Relaxed surfaces of Ta3Lu2Sn5Ru8ReOs (I-4m2)

Miller indices refer to the conventional cell with roughly a = 4.5 Å, c = 32.1 Å. A slab's termination, or an adsorbate's site, needn't be the most stable one. Unless it was free, the lattice is the bulk crystal's, which may come from another functional.

A (001) slab (2 Lu, 1 Os, 1 Re, 8 Ru, 5 Sn and 3 Ta atoms), relaxed in r2SCAN with the first 8 atoms held:
20
Lattice="4.5217 0 0 0 4.5217 0 0 0 29.6288" pbc="T T F"
Ta 2.261 2.261 12.334
Sn 0 0 12.372
Ru 2.261 0 13.866
Ru 0 2.261 13.879
Lu 0 0 15.574
Sn 2.261 2.261 15.563
Ru 2.261 0 17.261
Ru 0 2.261 17.265
Ru 2.261 0 7.8
Ru 0 2.261 7.816
Ta 0 0 9.107
Sn 2.261 2.261 9.132
Os 2.261 0 10.787
Re 0 2.261 10.77
Sn 0 0 18.79
Ta 2.261 2.261 18.798
Ru 2.261 0 20.331
Ru 0 2.261 20.333
Sn 2.261 2.261 22.02
Lu 0 0 22.082

A (001) slab (2 Lu, 1 Os, 1 Re, 8 Ru, 5 Sn and 3 Ta atoms), relaxed in r2SCAN with the first 8 atoms held:
20
Lattice="4.5217 0 0 0 4.5217 0 0 0 29.6259" pbc="T T F"
Sn 0 0 12.367
Lu 2.261 2.261 12.357
Ru 2.261 0 14.065
Ru 0 2.261 14.052
Ta 0 0 15.597
Sn 2.261 2.261 15.559
Os 2.261 0 17.182
Re 0 2.261 17.182
Ru 2.261 0 7.786
Ru 0 2.261 7.783
Ta 0 0 9.089
Sn 2.261 2.261 9.153
Ru 2.261 0 10.705
Ru 0 2.261 10.703
Sn 0 0 18.814
Ta 2.261 2.261 18.778
Ru 2.261 0 20.32
Ru 0 2.261 20.335
Sn 2.261 2.261 22.01
Lu 0 0 22.092

A (100) slab (10 Lu, 5 Os, 5 Re, 40 Ru, 25 Sn and 15 Ta atoms), relaxed in r2SCAN:
100
Lattice="4.5217 0 0 0 32.1472 0 0 0 24.2833" pbc="T T F"
Sn 0 9.539 7.249
Sn 0 22.624 7.333
Sn 0 3.235 7.418
Sn 0 16.071 7.433
Sn 0 28.933 7.424
Lu 0 12.793 7.522
Lu 0 19.344 7.533
Ta 0 0.004 7.746
Ru 2.261 1.552 7.688
Ru 2.261 4.89 7.675
Ta 0 6.501 7.743
Ru 2.261 27.282 7.68
Ru 2.261 30.602 7.691
Re 2.261 8.085 7.761
Ru 2.261 10.889 7.787
Ru 2.261 14.631 7.81
Ru 2.261 17.519 7.811
Ru 2.261 21.192 7.794
Os 2.261 24.118 7.795
Ta 0 25.669 7.762
Lu 2.261 3.206 9.833
Ru 0 11.117 9.833
Sn 2.261 12.819 9.837
Sn 2.261 19.318 9.847
Ru 0 21.012 9.848
Lu 2.261 28.948 9.839
Sn 2.261 0.004 9.883
Ru 0 1.521 9.866
Ru 0 4.889 9.866
Sn 2.261 6.37 9.901
Os 0 8 9.884
Ta 2.261 9.611 9.91
Ru 0 14.506 9.855
Ta 2.261 16.066 9.892
Ru 0 17.617 9.858
Ta 2.261 22.527 9.887
Re 0 24.144 9.893
Sn 2.261 25.78 9.903
Ru 0 27.268 9.858
Ru 0 30.637 9.872
Ta 0 0.004 12.142
Ru 2.261 1.523 12.142
Sn 0 3.217 12.142
Ru 2.261 4.866 12.142
Ta 0 6.444 12.142
Re 2.261 7.995 12.142
Sn 0 9.662 12.142
Ru 2.261 11.148 12.142
Lu 0 12.843 12.142
Ru 2.261 14.521 12.142
Sn 0 16.063 12.142
Ru 2.261 17.608 12.142
Lu 0 19.288 12.142
Ru 2.261 20.988 12.142
Sn 0 22.476 12.142
Os 2.261 24.156 12.142
Ta 0 25.692 12.142
Ru 2.261 27.272 12.142
Sn 0 28.933 12.142
Ru 2.261 30.629 12.142
Sn 2.261 0.004 14.401
Ru 0 1.521 14.417
Ru 0 4.889 14.417
Sn 2.261 6.37 14.382
Os 0 8 14.399
Ta 2.261 9.611 14.374
Sn 2.261 12.819 14.447
Ru 0 14.506 14.428
Ta 2.261 16.066 14.392
Ru 0 17.617 14.425
Sn 2.261 19.318 14.436
Ru 0 21.012 14.435
Ta 2.261 22.527 14.396
Re 0 24.144 14.391
Sn 2.261 25.78 14.38
Ru 0 27.268 14.425
Lu 2.261 28.948 14.445
Ru 0 30.637 14.412
Lu 2.261 3.206 14.451
Ru 0 11.117 14.45
Ta 0 0.004 16.537
Ta 0 6.501 16.54
Re 2.261 8.085 16.522
Ru 2.261 10.889 16.497
Ru 2.261 14.631 16.473
Ru 2.261 17.519 16.473
Ru 2.261 21.192 16.489
Os 2.261 24.118 16.488
Ta 0 25.669 16.522
Ru 2.261 1.552 16.595
Ru 2.261 4.89 16.608
Ru 2.261 27.282 16.603
Ru 2.261 30.602 16.592
Lu 0 12.793 16.762
Lu 0 19.344 16.751
Sn 0 3.235 16.865
Sn 0 16.071 16.85
Sn 0 28.933 16.859
Sn 0 9.539 17.035
Sn 0 22.624 16.95

A (1 1 10) slab (10 Lu, 5 Os, 5 Re, 40 Ru, 25 Sn and 15 Ta atoms), relaxed in r2SCAN:
100
Lattice="6.3946 0 0 0 22.67 0 0 0 24.4456" pbc="T T F"
Sn 3.177 13.729 7.321
Sn 3.194 4.662 7.415
Sn 3.189 18.217 7.436
Sn 3.193 0.042 7.589
Lu 6.393 0.087 7.571
Sn 3.197 9.14 7.598
Lu 6.392 9.204 7.558
Ru 1.717 2.426 7.846
Ru 4.676 2.429 7.847
Ta 0.004 4.646 7.84
Ru 1.582 6.794 7.781
Ru 4.816 6.786 7.78
Ta 0.019 13.731 7.845
Re 4.745 15.938 7.809
Ta 6.387 18.225 7.843
Ru 1.602 20.374 7.794
Ru 4.793 20.378 7.796
Ru 1.719 11.54 7.86
Ru 4.658 11.536 7.864
Os 1.642 15.934 7.851
Sn 0 2.343 9.923
Ta 3.198 2.372 9.925
Ru 1.597 4.585 9.88
Ru 4.799 4.587 9.88
Lu 3.198 6.901 9.934
Sn 6.392 11.409 9.917
Ta 3.203 15.956 9.93
Ru 1.606 18.187 9.895
Ru 4.799 18.179 9.894
Ru 1.588 0.155 9.989
Ru 4.807 0.154 9.987
Sn 0.002 6.955 9.971
Ru 1.586 9.242 9.985
Ru 4.81 9.237 9.976
Ta 3.202 11.48 9.956
Re 1.602 13.705 9.96
Os 4.795 13.715 9.958
Sn 0.002 15.994 10.015
Sn 0.001 20.536 9.974
Lu 3.199 20.501 9.967
Ru 1.594 2.324 12.147
Ru 4.802 2.324 12.146
Ta 0 0.123 12.223
Sn 3.198 0.123 12.223
Lu 0.001 4.649 12.205
Sn 3.197 4.663 12.214
Ta 0.005 9.217 12.236
Sn 3.201 9.19 12.172
Os 1.582 11.458 12.223
Re 4.814 11.458 12.223
Ta 0.005 13.699 12.209
Ru 1.605 15.923 12.179
Ru 4.797 15.918 12.182
Lu 0.001 18.268 12.241
Sn 3.197 18.253 12.232
Ru 1.605 6.993 12.267
Ru 4.797 6.998 12.264
Sn 3.201 13.726 12.273
Ru 1.594 20.592 12.298
Ru 4.802 20.593 12.299
Sn 0.002 6.923 14.431
Ru 1.588 0.091 14.456
Ru 4.807 0.093 14.458
Sn 0.001 2.38 14.472
Lu 3.199 2.416 14.479
Ta 3.203 6.96 14.515
Re 1.602 9.211 14.486
Os 4.795 9.202 14.488
Ta 3.202 11.437 14.49
Sn 6.392 11.507 14.529
Ru 1.586 13.675 14.46
Ru 4.81 13.679 14.47
Sn 0.002 15.961 14.475
Lu 3.198 16.016 14.511
Ta 3.198 20.544 14.521
Sn 0 20.573 14.522
Ru 1.606 4.729 14.551
Ru 4.799 4.738 14.552
Ru 1.597 18.331 14.566
Ru 4.799 18.329 14.565
Ru 4.793 2.539 16.649
Ta 6.387 4.691 16.602
Os 1.642 6.982 16.595
Re 4.745 6.979 16.637
Ta 0.019 9.186 16.601
Ru 1.719 11.376 16.585
Ru 4.658 11.38 16.581
Ta 0.004 18.271 16.605
Ru 1.717 20.49 16.6
Ru 4.676 20.487 16.599
Ru 1.602 2.543 16.652
Ru 1.582 16.122 16.664
Ru 4.816 16.13 16.665
Sn 3.197 13.777 16.847
Sn 3.193 0.205 16.857
Lu 6.393 0.159 16.875
Lu 6.392 13.713 16.888
Sn 3.189 4.699 17.009
Sn 3.194 18.255 17.03
Sn 3.177 9.187 17.124

A (101) slab (6 Lu, 3 Os, 3 Re, 24 Ru, 15 Sn and 9 Ta atoms), relaxed in r2SCAN with the first 22 atoms held:
60
Lattice="4.5217 0 0 -2.2608 16.2318 0 0 0 28.4367" pbc="T T F"
Ru 2.261 10.427 11.862
Lu 0 12.106 12.098
Ru 2.261 13.781 12.333
Sn 0 15.287 12.545
Ru 0 0.565 12.757
Lu 2.261 2.237 12.993
Ru 0 3.927 13.23
Sn 2.261 5.407 13.438
Os 0 7.014 13.664
Ta 2.261 8.583 13.885
Ru 0 10.1 14.099
Sn 2.261 11.781 14.335
Ru 0 13.462 14.571
Ta 2.261 14.972 14.784
Ru 2.261 0.247 14.996
Sn 0 1.932 15.233
Ru 2.261 3.6 15.467
Ta 0 5.129 15.682
Re 2.261 6.699 15.903
Sn 0 8.306 16.129
Ru 2.261 9.798 16.339
Lu 0 11.476 16.575
Lu 0 12.777 7.682
Sn 0 15.975 7.849
Ru 2.261 14.475 8.091
Lu 2.261 2.929 8.431
Ru 0 1.1 8.451
Sn 2.261 6.201 8.686
Ru 0 4.719 8.942
Os 0 7.629 9.327
Ta 2.261 9.146 9.525
Ru 0 10.705 9.639
Sn 2.261 12.331 9.778
Ru 0 14.058 10.079
Ta 2.261 15.611 10.316
Ru 2.261 0.905 10.501
Sn 0 2.587 10.717
Ru 2.261 4.261 10.962
Ta 0 5.751 11.191
Re 2.261 7.337 11.429
Sn 0 8.938 11.679
Ru 2.261 13.155 16.819
Sn 0 14.662 17.016
Ru 2.261 16.166 17.248
Lu 2.261 1.601 17.51
Ru 0 3.266 17.708
Sn 2.261 4.745 17.884
Os 0 6.35 18.128
Ta 2.261 7.993 18.327
Ru 0 9.462 18.633
Sn 2.261 11.127 19.01
Ru 0 12.822 18.963
Ta 2.261 14.374 19.12
Ru 0 15.893 19.4
Sn 0 1.285 19.908
Ru 2.261 2.961 19.888
Ta 0 4.553 20.026
Re 2.261 6.127 20.225
Ru 2.261 8.735 20.628
Sn 0 7.488 20.966

A (118) slab (10 Lu, 5 Os, 5 Re, 40 Ru, 25 Sn and 15 Ta atoms), relaxed in r2SCAN with the first 36 atoms held:
100
Lattice="6.3946 0 0 3.1973 20.5408 0 0 0 27.4604" pbc="T T F"
Ta 3.197 4.615 11.637
Sn 6.395 4.615 11.637
Ru 1.599 2.429 11.941
Ru 4.796 2.427 11.939
Lu 3.197 0.11 12.139
Sn 6.395 0.103 12.133
Ru 4.796 18.32 12.327
Ru 7.993 18.33 12.335
Ta 6.395 16.126 12.624
Sn 3.197 16.155 12.648
Re 4.796 13.89 12.888
Os 7.993 13.89 12.888
Sn 3.197 11.625 13.129
Ta 6.395 11.655 13.152
Ru 1.599 9.451 13.442
Ru 4.796 9.46 13.449
Sn 3.197 7.137 13.644
Lu 6.395 7.129 13.637
Ru 1.599 4.813 13.837
Ru 4.796 4.81 13.835
Sn 3.197 2.624 14.139
Ta 6.395 2.624 14.139
Ru 1.599 0.436 14.441
Ru 4.796 0.439 14.443
Lu 3.197 18.661 14.641
Sn 6.395 18.653 14.635
Ru 4.796 16.339 14.836
Ru 7.993 16.329 14.829
Ta 3.197 14.135 15.126
Sn 6.395 14.165 15.149
Os 4.796 11.899 15.39
Re 7.993 11.899 15.39
Sn 6.395 9.634 15.631
Ta 3.197 9.664 15.654
Ru 4.796 7.46 15.944
Ru 1.599 7.469 15.951
Sn 3.198 20.024 7.496
Sn 3.166 15.58 7.756
Ta 6.356 19.863 7.812
Re 4.782 17.829 8.02
Os 7.987 17.838 8.058
Ta 6.419 15.57 8.288
Sn 3.192 11.068 8.536
Lu 6.388 11.129 8.498
Ru 4.653 13.456 8.554
Ru 8.104 13.468 8.55
Sn 3.194 6.649 8.868
Ru 1.578 8.796 9.005
Ru 4.817 8.787 9.005
Ta 6.397 6.658 9.298
Sn 3.197 2.167 9.546
Lu 6.397 2.191 9.463
Ru 1.721 4.503 9.554
Ru 4.67 4.502 9.557
Ru 4.814 20.352 9.799
Ru 7.985 20.366 9.79
Ta 3.193 18.096 10.109
Sn 6.397 18.138 10.217
Os 4.797 15.872 10.382
Re 7.992 15.857 10.384
Ta 3.202 13.637 10.635
Sn 6.387 13.572 10.615
Ru 4.805 11.431 10.923
Ru 7.98 11.436 10.931
Lu 3.197 9.12 11.135
Sn 6.394 9.169 11.161
Ru 1.595 6.832 11.342
Ru 4.799 6.835 11.343
Lu 3.193 5.143 16.138
Sn 6.398 5.113 16.139
Ru 1.587 2.832 16.361
Ru 4.808 2.832 16.363
Ta 3.201 0.637 16.669
Sn 6.393 0.662 16.658
Ru 4.794 18.974 16.946
Ru 7.994 18.97 16.946
Sn 3.204 16.622 17.126
Lu 6.389 16.666 17.152
Ru 4.763 14.294 17.372
Ru 8.01 14.346 17.367
Ta 6.464 12.18 17.546
Sn 3.136 12.132 17.69
Os 1.555 9.881 17.773
Ta 6.37 7.616 18.019
Re 4.827 9.983 18.001
Ru 1.619 5.516 18.282
Ru 4.776 5.494 18.271
Sn 3.208 7.731 18.392
Ru 1.71 0.802 18.732
Ru 4.676 0.804 18.733
Sn 3.193 3.195 18.754
Lu 6.394 3.171 18.761
Ta 3.204 19.152 18.976
Ru 4.769 16.974 19.285
Ru 8.024 17.007 19.276
Sn 6.383 19.152 19.39
Ru 5.022 11.91 19.53
Ru 7.708 12.392 19.651
Lu 3.155 14.601 19.741
Sn 6.386 14.767 19.74
